Relaxed structures: P63/mmc Cr2AlC(0001) on Pnma Sr2Si(001)

6 cells of Cr2AlC(0001) on 1 of Sr2Si(001), with [1-100] along [010]; the film is strained by +4.7% and −4.5% in the plane and −0.1% along its normal. The learned potential PET-MAD placed the film on the substrate, for up to three pairs of terminations. DFT then relaxed up to 6 Å on each side of the interface, with the rest of the substrate held and the rest of the film rigid, and the same atoms of each slab alone.

The interface (12 Al, 12 C, 24 Cr, 10 Si and 20 Sr atoms), relaxed in r2SCAN+rVV10:
78
Lattice="5.1204 0 0 0 8.0908 0 0 0 48" pbc="T T F"
Sr 3.841 3.73 6.559
Sr 1.273 7.057 7.191
Si 1.279 2.076 7.339
Sr 3.838 1.156 8.927
Si 3.834 6.065 8.98
Sr 1.278 4.011 9.771
Sr 1.283 8.001 11.223
Si 3.84 2.051 11.931
Sr 3.84 5.275 12.168
Sr 1.28 2.816 13.657
Si 1.28 6.04 13.894
Sr 3.84 0.155 14.589
Sr 3.84 4.2 16.016
Si 1.28 1.994 16.711
Sr 1.28 6.861 16.948
Sr 3.84 1.23 18.437
Si 3.84 6.096 18.674
Sr 1.28 3.891 19.369
Sr 1.28 7.936 20.796
Si 3.84 2.051 21.491
Sr 3.84 5.275 21.728
Sr 1.28 2.816 23.217
Si 1.28 6.04 23.454
Sr 3.847 0.156 24.203
Sr 3.811 4.327 25.371
Si 1.19 1.837 26.078
Sr 1.281 7.102 27.25
Sr 3.751 1.298 28.094
Sr 1.163 3.905 28.305
Si 3.857 5.954 28.817
Cr 2.987 7.284 30.743
Cr 3.03 4.573 30.775
Cr 0.316 5.955 30.755
Cr 0.44 0.669 30.852
Cr 2.94 1.969 30.931
Cr 0.416 3.151 30.959
C 2.115 0.55 31.846
C 2.095 5.951 31.758
C 4.66 7.315 31.798
C 2.091 3.288 31.946
C 4.674 4.609 31.853
C 4.613 1.89 31.985
Cr 3.788 0.506 32.949
Cr 1.257 4.662 32.926
Cr 3.795 5.967 32.911
Cr 1.253 7.281 32.885
Cr 1.254 1.889 33.006
Cr 3.805 3.291 32.998
Al 0.33 0.542 35.035
Al 2.913 1.901 35.045
Al 0.35 3.271 35.04
Al 2.882 4.619 35.035
Al 0.321 5.96 35.021
Al 2.869 7.296 35.026
Cr 3.793 0.561 37.109
Cr 1.232 1.909 37.109
Cr 3.793 3.258 37.109
Cr 1.232 4.606 37.109
Cr 3.793 5.955 37.109
Cr 1.232 7.303 37.109
C 2.109 0.561 38.188
C 4.669 1.909 38.188
C 2.109 3.257 38.188
C 4.669 4.606 38.188
C 2.109 5.954 38.188
C 4.669 7.303 38.188
Cr 0.421 0.56 39.248
Cr 2.982 1.909 39.248
Cr 0.421 3.257 39.248
Cr 2.982 4.606 39.248
Cr 0.421 5.954 39.248
Cr 2.982 7.303 39.248
Al 3.846 0.563 41.416
Al 1.286 1.911 41.416
Al 3.846 3.26 41.416
Al 1.286 4.608 41.416
Al 3.846 5.957 41.416
Al 1.286 7.305 41.416

The strained slab of P63/mmc Cr2AlC(0001) alone (12 Al, 12 C and 24 Cr atoms), relaxed in r2SCAN+rVV10:
48
Lattice="5.1204 0 0 0 8.0908 0 0 0 24" pbc="T T F"
Cr 0.376 0.561 6.754
Cr 2.936 1.909 6.754
Cr 0.376 3.258 6.754
Cr 2.936 4.606 6.754
Cr 0.376 5.955 6.754
Cr 2.936 7.303 6.754
C 2.066 0.561 7.755
C 4.626 1.909 7.755
C 2.066 3.258 7.755
C 4.626 4.606 7.755
C 2.066 5.955 7.755
C 4.626 7.303 7.755
Cr 3.78 0.561 8.848
Cr 1.22 1.909 8.848
Cr 3.78 3.258 8.848
Cr 1.22 4.606 8.848
Cr 3.78 5.955 8.848
Cr 1.22 7.303 8.848
Al 0.308 0.561 10.93
Al 2.869 1.909 10.93
Al 0.308 3.258 10.93
Al 2.869 4.606 10.93
Al 0.308 5.955 10.93
Al 2.869 7.303 10.93
Cr 3.767 0.561 13.005
Cr 1.207 1.909 13.005
Cr 3.767 3.258 13.005
Cr 1.207 4.606 13.005
Cr 3.767 5.955 13.005
Cr 1.207 7.303 13.005
C 2.084 0.561 14.085
C 4.644 1.909 14.085
C 2.084 3.258 14.085
C 4.644 4.606 14.085
C 2.084 5.955 14.085
C 4.644 7.303 14.085
Cr 0.396 0.56 15.145
Cr 2.956 1.909 15.145
Cr 0.396 3.257 15.145
Cr 2.956 4.606 15.145
Cr 0.396 5.954 15.145
Cr 2.956 7.303 15.145
Al 3.821 0.563 17.313
Al 1.26 1.911 17.313
Al 3.821 3.26 17.313
Al 1.26 4.608 17.313
Al 3.821 5.957 17.313
Al 1.26 7.305 17.313

The interface (12 Al, 12 C, 24 Cr, 10 Si and 20 Sr atoms), relaxed in r2SCAN+rVV10:
78
Lattice="5.1204 0 0 0 8.0908 0 0 0 48" pbc="T T F"
Sr 3.841 3.73 6.593
Sr 1.273 7.057 7.225
Si 1.279 2.076 7.373
Sr 3.838 1.156 8.96
Si 3.834 6.065 9.014
Sr 1.278 4.011 9.805
Sr 1.283 8.001 11.257
Si 3.84 2.051 11.965
Sr 3.84 5.275 12.202
Sr 1.28 2.816 13.691
Si 1.28 6.04 13.928
Sr 3.84 0.155 14.623
Sr 3.84 4.2 16.05
Si 1.28 1.994 16.745
Sr 1.28 6.861 16.982
Sr 3.84 1.23 18.471
Si 3.84 6.096 18.708
Sr 1.28 3.891 19.403
Sr 1.28 7.936 20.83
Si 3.84 2.051 21.525
Sr 3.84 5.275 21.762
Sr 1.28 2.816 23.25
Si 1.28 6.04 23.488
Sr 3.839 0.161 24.228
Sr 3.823 4.344 25.395
Si 1.296 1.792 26.085
Sr 1.27 7.072 27.312
Sr 3.85 1.279 28.068
Sr 1.276 3.807 28.322
Si 3.815 5.843 28.754
Al 0.453 0.521 30.813
Al 2.895 7.311 30.811
Al 2.939 4.549 30.925
Al 0.274 5.887 30.878
Al 2.76 1.951 30.956
Al 0.185 3.066 31.032
Cr 3.787 0.529 32.925
Cr 1.211 4.535 32.942
Cr 3.78 5.907 32.934
Cr 1.222 7.244 32.917
Cr 1.201 1.841 33.015
Cr 3.754 3.205 33.018
C 2.086 0.492 34.022
C 4.631 4.561 34.033
C 2.076 5.9 33.999
C 4.641 7.252 33.996
C 4.626 1.849 34.058
C 2.062 3.203 34.057
Cr 0.376 0.486 35.097
Cr 2.935 1.841 35.113
Cr 0.374 3.211 35.113
Cr 2.927 4.568 35.101
Cr 0.382 5.905 35.082
Cr 2.946 7.244 35.077
Al 3.832 0.504 37.174
Al 1.272 1.852 37.174
Al 3.832 3.201 37.174
Al 1.272 4.549 37.174
Al 3.832 5.898 37.174
Al 1.272 7.246 37.174
Cr 0.403 0.508 39.283
Cr 2.963 1.856 39.283
Cr 0.403 3.205 39.283
Cr 2.963 4.553 39.283
Cr 0.403 5.902 39.283
Cr 2.963 7.25 39.283
C 2.088 0.507 40.379
C 4.648 1.856 40.379
C 2.088 3.204 40.379
C 4.648 4.553 40.379
C 2.088 5.901 40.379
C 4.648 7.25 40.379
Cr 3.77 0.506 41.394
Cr 1.21 1.854 41.394
Cr 3.77 3.203 41.394
Cr 1.21 4.551 41.394
Cr 3.77 5.9 41.394
Cr 1.21 7.248 41.394

The strained slab of P63/mmc Cr2AlC(0001) alone (12 Al, 12 C and 24 Cr atoms), relaxed in r2SCAN+rVV10:
48
Lattice="5.1204 0 0 0 8.0908 0 0 0 24" pbc="T T F"
Al 0.325 0.481 6.797
Al 2.885 1.829 6.797
Al 0.325 3.178 6.797
Al 2.885 4.526 6.797
Al 0.325 5.875 6.797
Al 2.885 7.223 6.797
Cr 3.752 0.481 8.883
Cr 1.192 1.829 8.883
Cr 3.752 3.178 8.883
Cr 1.192 4.526 8.883
Cr 3.752 5.875 8.883
Cr 1.192 7.223 8.883
C 2.056 0.481 9.95
C 4.616 1.829 9.95
C 2.056 3.178 9.95
C 4.616 4.526 9.95
C 2.056 5.875 9.95
C 4.616 7.223 9.95
Cr 0.355 0.481 11.019
Cr 2.916 1.829 11.019
Cr 0.355 3.178 11.019
Cr 2.916 4.526 11.019
Cr 0.355 5.875 11.019
Cr 2.916 7.223 11.019
Al 3.811 0.479 13.097
Al 1.251 1.828 13.097
Al 3.811 3.176 13.097
Al 1.251 4.525 13.097
Al 3.811 5.873 13.097
Al 1.251 7.222 13.097
Cr 0.381 0.484 15.206
Cr 2.941 1.832 15.206
Cr 0.381 3.18 15.206
Cr 2.941 4.529 15.206
Cr 0.381 5.877 15.206
Cr 2.941 7.226 15.206
C 2.067 0.483 16.301
C 4.627 1.831 16.301
C 2.067 3.18 16.301
C 4.627 4.528 16.301
C 2.067 5.877 16.301
C 4.627 7.225 16.301
Cr 3.749 0.482 17.317
Cr 1.188 1.83 17.317
Cr 3.749 3.179 17.317
Cr 1.188 4.527 17.317
Cr 3.749 5.875 17.317
Cr 1.188 7.224 17.317
